Relaxed point defects in YAs (Fm-3m)

Each is one defect in a periodic cell, named by the atoms that it adds and removes. Nearby atoms may have rearranged, and its site needn't be the most stable one. Unless it was free, the lattice is the bulk crystal's, which may come from another functional.

One interstitial He atom (As8HeY8), relaxed in r2SCAN with the lattice free:
17
Lattice="5.8593 0 -5.8593 -5.8593 -5.8593 0 0 5.8593 -5.8593" pbc="T T T"
As -0.049 -0.062 -8.801
Y 2.841 -0.034 -8.773
As 2.845 2.904 -8.77
Y 5.782 2.908 -8.773
He -1.547 1.437 -7.303
As -0.08 -2.955 -5.835
Y 2.831 -2.941 -5.822
As -3.046 -0.062 -5.804
Y -0.066 -0.044 -5.822
As 2.845 -0.03 -5.835
Y 5.782 -0.034 -5.832
As -0.049 2.935 -5.804
Y 2.841 2.908 -5.832
As -3.046 -2.924 -2.942
Y -0.066 -2.941 -2.924
As -0.08 -0.03 -2.91
Y 2.831 -0.044 -2.924
